Relaxed crystal structures

LaGaGeH (P3m1), relaxed in r2SCAN:
{"group": "P3m1", "cell": {"a": 4.295, "c": 4.538}, "sites": [["La", "1a", 0, 0, 0], ["Ga", "1b", "1/3", "2/3", 0.5036], ["Ge", "1c", "2/3", "1/3", 0.4534], ["H", "1b", "1/3", "2/3", 0.899]]}

La2Mg14Ga3 (R-3m), relaxed in r2SCAN:
{"group": "R-3m", "cell": {"a": 10.045, "c": 14.831}, "sites": [["La", "6c", 0, 0, 0.3299], ["Mg", "6c", 0, 0, 0.0979], ["Ga", "9d", 0.5, 0, 0.5], ["Mg", "18f", 0.2979, 0, 0], ["Mg", "18h", 0.4992, 0.5008, 0.1531]]}

LaY2Ga (P4/mmm), relaxed in r2SCAN:
{"group": "P4/mmm", "cell": {"a": 3.683, "c": 8.538}, "sites": [["La", "1a", 0, 0, 0], ["Y", "2h", 0.5, 0.5, 0.2999], ["Ga", "1b", 0, 0, 0.5]]}

LaPr4Ga (P-3m1), relaxed in r2SCAN:
{"group": "P-3m1", "cell": {"a": 3.798, "c": 16.716}, "sites": [["La", "1a", 0, 0, 0], ["Pr", "2d", "1/3", "2/3", 0.1829], ["Pr", "2d", "2/3", "1/3", 0.3685], ["Ga", "1b", 0, 0, 0.5]]}

LaPr4Ga (P-3m1), relaxed in PBEsol:
{"group": "P-3m1", "cell": {"a": 3.677, "c": 16.39}, "sites": [["La", "1a", 0, 0, 0], ["Pr", "2d", "1/3", "2/3", 0.1805], ["Pr", "2d", "2/3", "1/3", 0.3647], ["Ga", "1b", 0, 0, 0.5]]}

Li2LaY2Ga (P4/mmm), relaxed in r2SCAN:
{"group": "P4/mmm", "cell": {"a": 3.651, "c": 11.638}, "sites": [["La", "1a", 0, 0, 0], ["Li", "2h", 0.5, 0.5, 0.1838], ["Y", "2g", 0, 0, 0.3533], ["Ga", "1d", 0.5, 0.5, 0.5]]}

LaPr4GaH4 (P-3m1), relaxed in PBEsol:
{"group": "P-3m1", "cell": {"a": 3.826, "c": 16.923}, "sites": [["La", "1a", 0, 0, 0], ["Pr", "2d", "1/3", "2/3", 0.1832], ["Pr", "2d", "2/3", "1/3", 0.3704], ["Ga", "1b", 0, 0, 0.5], ["H", "2d", "1/3", "2/3", 0.3204], ["H", "2d", "2/3", "1/3", 0.2321]]}

LaPr4Ga (P4/mmm), relaxed in r2SCAN:
{"group": "P4/mmm", "cell": {"a": 3.798, "c": 14.008}, "sites": [["La", "1a", 0, 0, 0], ["Pr", "2h", 0.5, 0.5, 0.1858], ["Pr", "2g", 0, 0, 0.3719], ["Ga", "1d", 0.5, 0.5, 0.5]]}

Li2La2Y4Ga (I4/mmm), relaxed in r2SCAN:
{"group": "I4/mmm", "cell": {"a": 3.682, "c": 38.501}, "sites": [["Ga", "2a", 0, 0, 0], ["Y", "4e", 0, 0, 0.4549], ["Y", "4e", 0, 0, 0.1085], ["Li", "4e", 0, 0, 0.3402], ["La", "4e", 0, 0, 0.2167]]}

Li2La2Pr4Ga (I4/mmm), relaxed in r2SCAN:
{"group": "I4/mmm", "cell": {"a": 3.827, "c": 38.191}, "sites": [["Ga", "2a", 0, 0, 0], ["Pr", "4e", 0, 0, 0.4542], ["Pr", "4e", 0, 0, 0.1124], ["Li", "4e", 0, 0, 0.3364], ["La", "4e", 0, 0, 0.2169]]}

La2Lu6Ga (I4/mmm), relaxed in r2SCAN:
{"group": "I4/mmm", "cell": {"a": 3.549, "c": 41.752}, "sites": [["Ga", "2a", 0, 0, 0], ["Lu", "4e", 0, 0, 0.4582], ["Lu", "4e", 0, 0, 0.0973], ["Lu", "4e", 0, 0, 0.3467], ["La", "4e", 0, 0, 0.2175]]}

Li2La2Pr4Ga (I4/mmm), relaxed in PBEsol:
{"group": "I4/mmm", "cell": {"a": 3.72, "c": 37.357}, "sites": [["Ga", "2a", 0, 0, 0], ["Pr", "4e", 0, 0, 0.4529], ["Pr", "4e", 0, 0, 0.1132], ["Li", "4e", 0, 0, 0.3343], ["La", "4e", 0, 0, 0.2191]]}

Li2La2Pr4Ga (I4/mmm), relaxed in r2SCAN:
{"group": "I4/mmm", "cell": {"a": 3.825, "c": 38.903}, "sites": [["Ga", "2a", 0, 0, 0], ["La", "4e", 0, 0, 0.4545], ["Pr", "4e", 0, 0, 0.1138], ["Pr", "4e", 0, 0, 0.3227], ["Li", "4e", 0, 0, 0.233]]}

Li2La2Pr4Ga (Amm2), relaxed in r2SCAN:
{"group": "Amm2", "cell": {"a": 4.25, "b": 15.063, "c": 9.047}, "sites": [["Ga", "2b", 0.5, 0, 0], ["Pr", "2a", 0, 0, 0.2442], ["La", "4d", 0, 0.1296, 0.8735], ["Pr", "2b", 0.5, 0, 0.6099], ["Pr", "4e", 0.5, 0.3035, 0.6917], ["Li", "4d", 0, 0.337, -0.0029]]}

Li2La2Pr4Ga (I4/mmm), relaxed in r2SCAN:
{"group": "I4/mmm", "cell": {"a": 3.762, "c": 40.178}, "sites": [["Ga", "2a", 0, 0, 0], ["Pr", "4e", 0, 0, 0.4548], ["Pr", "4e", 0, 0, 0.112], ["La", "4e", 0, 0, 0.3239], ["Li", "4e", 0, 0, 0.2338]]}

Li2La2Pr4Ga (I4/mmm), relaxed in PBEsol:
{"group": "I4/mmm", "cell": {"a": 3.633, "c": 39.6}, "sites": [["Ga", "2a", 0, 0, 0], ["Pr", "4e", 0, 0, 0.4533], ["Pr", "4e", 0, 0, 0.1129], ["La", "4e", 0, 0, 0.3241], ["Li", "4e", 0, 0, 0.2334]]}

Li2La2Pr4Ga (I4mm), relaxed in r2SCAN:
{"group": "I4mm", "cell": {"a": 3.777, "c": 40.057}, "sites": [["Li", "2a", 0, 0, 0], ["Li", "2a", 0, 0, 0.4683], ["La", "2a", 0, 0, 0.5596], ["La", "2a", 0, 0, 0.6508], ["Pr", "2a", 0, 0, 0.2185], ["Pr", "2a", 0, 0, 0.3495], ["Pr", "2a", 0, 0, 0.7838], ["Pr", "2a", 0, 0, 0.9127], ["Ga", "2a", 0, 0, 0.104]]}
